Relaxed structures from a DFT study of the hcp Ru(0001) / D019 Al3Y(0001) junction

They can include metastable forms and reference structures, such as a clean host or a free molecule. Learned potentials proposed many of the starting structures, and made any amorphous part.

The stack (45 Al, 77 Ru and 15 Y atoms), relaxed in r2SCAN under constraints:
137
Lattice="10.8636 0 0 -5.4318 9.4082 0 0 0 34" pbc="T T F"
Ru 0 1.568 6.5
Ru 2.716 1.568 6.5
Ru 5.432 1.568 6.5
Ru 8.148 1.568 6.5
Ru -1.358 3.92 6.5
Ru 1.358 3.92 6.5
Ru 4.074 3.92 6.5
Ru 6.79 3.92 6.5
Ru -2.716 6.272 6.5
Ru 0 6.272 6.5
Ru 2.716 6.272 6.5
Ru 5.432 6.272 6.5
Ru -4.074 8.624 6.5
Ru -1.358 8.624 6.5
Ru 1.358 8.624 6.5
Ru 4.074 8.624 6.5
Ru 0 0 8.626
Ru 2.716 0 8.626
Ru 5.432 0 8.626
Ru 8.148 0 8.626
Ru -1.358 2.352 8.626
Ru 1.358 2.352 8.626
Ru 4.074 2.352 8.626
Ru 6.79 2.352 8.626
Ru -2.716 4.704 8.626
Ru 0 4.704 8.626
Ru 2.716 4.704 8.626
Ru 5.432 4.704 8.626
Ru -4.074 7.056 8.626
Ru -1.358 7.056 8.626
Ru 1.358 7.056 8.626
Ru 4.074 7.056 8.626
Ru -1.353 3.913 10.75
Ru 6.793 3.92 10.741
Ru 2.714 6.269 10.741
Ru 5.431 6.272 10.715
Ru -4.076 8.627 10.741
Ru 0.002 1.576 10.75
Ru 2.716 1.565 10.761
Ru 5.423 1.567 10.757
Ru 8.145 1.569 10.762
Ru 1.349 3.919 10.75
Ru 4.069 3.909 10.754
Ru -2.706 6.274 10.754
Ru 0.002 6.275 10.761
Ru -1.353 8.618 10.757
Ru 1.361 8.631 10.756
Ru 4.067 8.632 10.754
Ru 10.812 0.01 12.842
Ru -2.684 4.745 12.84
Ru 2.736 4.655 12.843
Ru 5.395 4.705 12.817
Ru 6.807 7.023 12.819
Ru 4.092 7.088 12.82
Ru 2.717 0 12.853
Ru 5.432 0 12.884
Ru 8.178 0 12.908
Ru 9.504 2.332 12.899
Ru 1.377 2.361 12.9
Ru 4.059 2.379 12.908
Ru 6.79 2.352 12.853
Ru -0.018 4.717 12.899
Ru -1.374 7.031 12.909
Ru 1.357 7.059 12.853
Ru 6.751 3.997 14.851
Ru 2.798 6.269 14.852
Ru 5.431 6.271 14.89
Ru -4.121 8.552 14.851
Ru 5.489 1.54 14.959
Ru 0.028 1.586 14.978
Ru -1.361 3.887 14.976
Ru 1.327 3.937 14.975
Ru 1.302 8.589 14.962
Ru -1.363 8.689 14.96
Ru 2.655 1.469 15.073
Ru 8.09 1.669 15.074
Ru 0.114 6.272 15.073
Y 4.091 3.956 16.043
Y -2.758 6.277 16.045
Y 4.09 8.592 16.038
Al 6.891 0.609 17.056
Al 4.176 0.967 17.057
Al 9.599 2.183 17.061
Al 1.46 2.527 17.062
Al -0.2 4.71 17.06
Al -0.208 7.843 17.057
Al 7.086 3.405 17.169
Al 2.112 6.284 17.169
Al -3.774 9.155 17.163
Y 5.429 6.271 18.766
Al 10.734 0.039 19.209
Al 5.286 3.089 19.193
Al 2.748 4.564 19.197
Al -2.611 4.809 19.201
Al -2.618 7.754 19.204
Al 2.75 7.987 19.2
Al 2.641 1.441 19.325
Al 8.068 1.705 19.322
Al 0.152 6.275 19.323
Y 5.43 -0.001 19.65
Y -0.001 3.137 19.656
Al 6.375 4.638 21.481
Al 3.541 6.279 21.475
Al -4.489 7.914 21.477
Al 6.433 1.909 21.644
Al 8.711 3.224 21.649
Al 1.148 4.961 21.648
Al 1.147 7.593 21.647
Al -2.152 9.328 21.644
Y 9.019 0.068 21.737
Al 1.002 1.238 21.651
Y 3.587 3.088 21.736
Y -1.744 6.28 21.737
Al 0.232 0.006 23.924
Y 5.431 0.006 23.924
Al 2.599 1.373 23.924
Al 8.031 1.776 23.924
Y 0 3.143 23.924
Al 5.664 3.143 23.924
Al 8.031 4.509 23.924
Al 2.599 4.912 23.924
Al 0.232 6.279 23.924
Y 5.431 6.279 23.924
Al 2.599 7.645 23.924
Al -2.832 8.048 23.924
Al 3.389 0.006 26.213
Y 9.053 0.006 26.213
Al 1.021 1.373 26.213
Al 6.453 1.776 26.213
Y 3.621 3.143 26.213
Al 8.82 3.143 26.213
Al 6.453 4.509 26.213
Al 1.021 4.912 26.213
Y -1.811 6.279 26.213
Al 3.389 6.279 26.213
Al 1.021 7.645 26.213
Al -4.411 8.048 26.213

One of the parted halves (80 Ru atoms), relaxed in r2SCAN with the first 32 atoms held:
80
Lattice="10.8636 0 0 -5.4318 9.4082 0 0 0 34" pbc="T T F"
Ru 0 1.568 6.5
Ru 2.716 1.568 6.5
Ru 5.432 1.568 6.5
Ru 8.148 1.568 6.5
Ru -1.358 3.92 6.5
Ru 1.358 3.92 6.5
Ru 4.074 3.92 6.5
Ru 6.79 3.92 6.5
Ru -2.716 6.272 6.5
Ru 0 6.272 6.5
Ru 2.716 6.272 6.5
Ru 5.432 6.272 6.5
Ru -4.074 8.624 6.5
Ru -1.358 8.624 6.5
Ru 1.358 8.624 6.5
Ru 4.074 8.624 6.5
Ru 0 0 8.626
Ru 2.716 0 8.626
Ru 5.432 0 8.626
Ru 8.148 0 8.626
Ru -1.358 2.352 8.626
Ru 1.358 2.352 8.626
Ru 4.074 2.352 8.626
Ru 6.79 2.352 8.626
Ru -2.716 4.704 8.626
Ru 0 4.704 8.626
Ru 2.716 4.704 8.626
Ru 5.432 4.704 8.626
Ru -4.074 7.056 8.626
Ru -1.358 7.056 8.626
Ru 1.358 7.056 8.626
Ru 4.074 7.056 8.626
Ru 0 1.567 10.753
Ru 2.716 1.567 10.754
Ru 5.432 1.567 10.754
Ru 8.147 1.567 10.753
Ru -1.358 3.919 10.753
Ru 1.358 3.919 10.753
Ru 4.074 3.919 10.753
Ru 6.79 3.919 10.753
Ru -2.716 6.271 10.753
Ru 0 6.271 10.753
Ru 2.716 6.271 10.753
Ru 5.432 6.271 10.753
Ru -4.074 8.624 10.754
Ru -1.358 8.623 10.754
Ru 1.358 8.623 10.753
Ru 4.074 8.623 10.753
Ru 0 0 12.898
Ru 2.716 0 12.898
Ru 5.432 0 12.898
Ru 8.148 0 12.898
Ru -1.357 2.351 12.897
Ru 1.358 2.352 12.897
Ru 4.074 2.352 12.897
Ru 6.79 2.352 12.897
Ru -2.716 4.704 12.898
Ru 0 4.705 12.898
Ru 2.716 4.704 12.898
Ru 5.432 4.704 12.898
Ru -4.074 7.056 12.897
Ru -1.358 7.056 12.897
Ru 1.358 7.056 12.897
Ru 4.074 7.056 12.897
Ru 0 1.566 14.942
Ru 2.716 1.568 14.943
Ru 5.432 1.566 14.942
Ru 8.148 1.568 14.942
Ru -1.357 3.92 14.942
Ru 1.358 3.92 14.942
Ru 4.074 3.92 14.942
Ru 6.79 3.92 14.942
Ru -2.715 6.272 14.943
Ru 0 6.27 14.942
Ru 2.716 6.272 14.943
Ru 5.432 6.271 14.942
Ru -4.074 8.623 14.942
Ru -1.358 8.624 14.943
Ru 1.359 8.624 14.942
Ru 4.074 8.624 14.942

One of the parted halves (45 Al and 15 Y atoms), relaxed in r2SCAN with the first 24 atoms held:
60
Lattice="10.8636 0 0 -5.4318 9.4082 0 0 0 34" pbc="T T F"
Y 4.075 0.783 24.187
Al 9.739 0.783 24.187
Al 1.243 2.15 24.187
Al 6.675 2.553 24.187
Y -1.357 3.92 24.187
Al 4.307 3.92 24.187
Al 6.675 5.286 24.187
Al 1.243 5.689 24.187
Al -1.125 7.056 24.187
Y 4.075 7.056 24.187
Al 1.243 8.422 24.187
Al -4.189 8.825 24.187
Al 2.032 0.783 26.477
Y 7.696 0.783 26.477
Al -0.335 2.15 26.477
Al 5.096 2.553 26.477
Y 2.264 3.92 26.477
Al 7.464 3.92 26.477
Al 5.096 5.286 26.477
Al -0.335 5.689 26.477
Y -3.167 7.056 26.477
Al 2.032 7.056 26.477
Al -0.335 8.422 26.477
Al 5.096 8.825 26.477
Al 2.087 0.786 17.308
Al -0.361 2.196 17.308
Al 5.068 2.502 17.309
Al 7.518 3.919 17.308
Al 5.072 5.328 17.312
Al -0.362 5.64 17.31
Al 2.088 7.058 17.306
Al -0.36 8.468 17.308
Al 5.067 8.777 17.307
Y 7.698 0.783 17.434
Y 2.266 3.921 17.433
Y -3.166 7.054 17.434
Y 4.075 0.78 19.647
Al 9.746 0.784 19.626
Al 1.239 2.146 19.626
Al 6.673 2.557 19.624
Y -1.356 3.918 19.646
Al 4.313 3.919 19.627
Al 6.671 5.28 19.627
Al 1.242 5.695 19.625
Al -1.118 7.057 19.626
Y 4.077 7.052 19.646
Al 1.24 8.417 19.626
Al -4.192 8.83 19.624
Al 2.039 0.78 21.911
Y 7.696 0.785 21.905
Al -0.342 2.156 21.91
Al 5.093 2.546 21.91
Y 2.263 3.921 21.905
Al 7.471 3.916 21.91
Al 5.09 5.292 21.912
Al -0.339 5.682 21.91
Y -3.169 7.057 21.904
Al 2.041 7.053 21.91
Al -0.34 8.428 21.91
Al 5.092 8.817 21.91
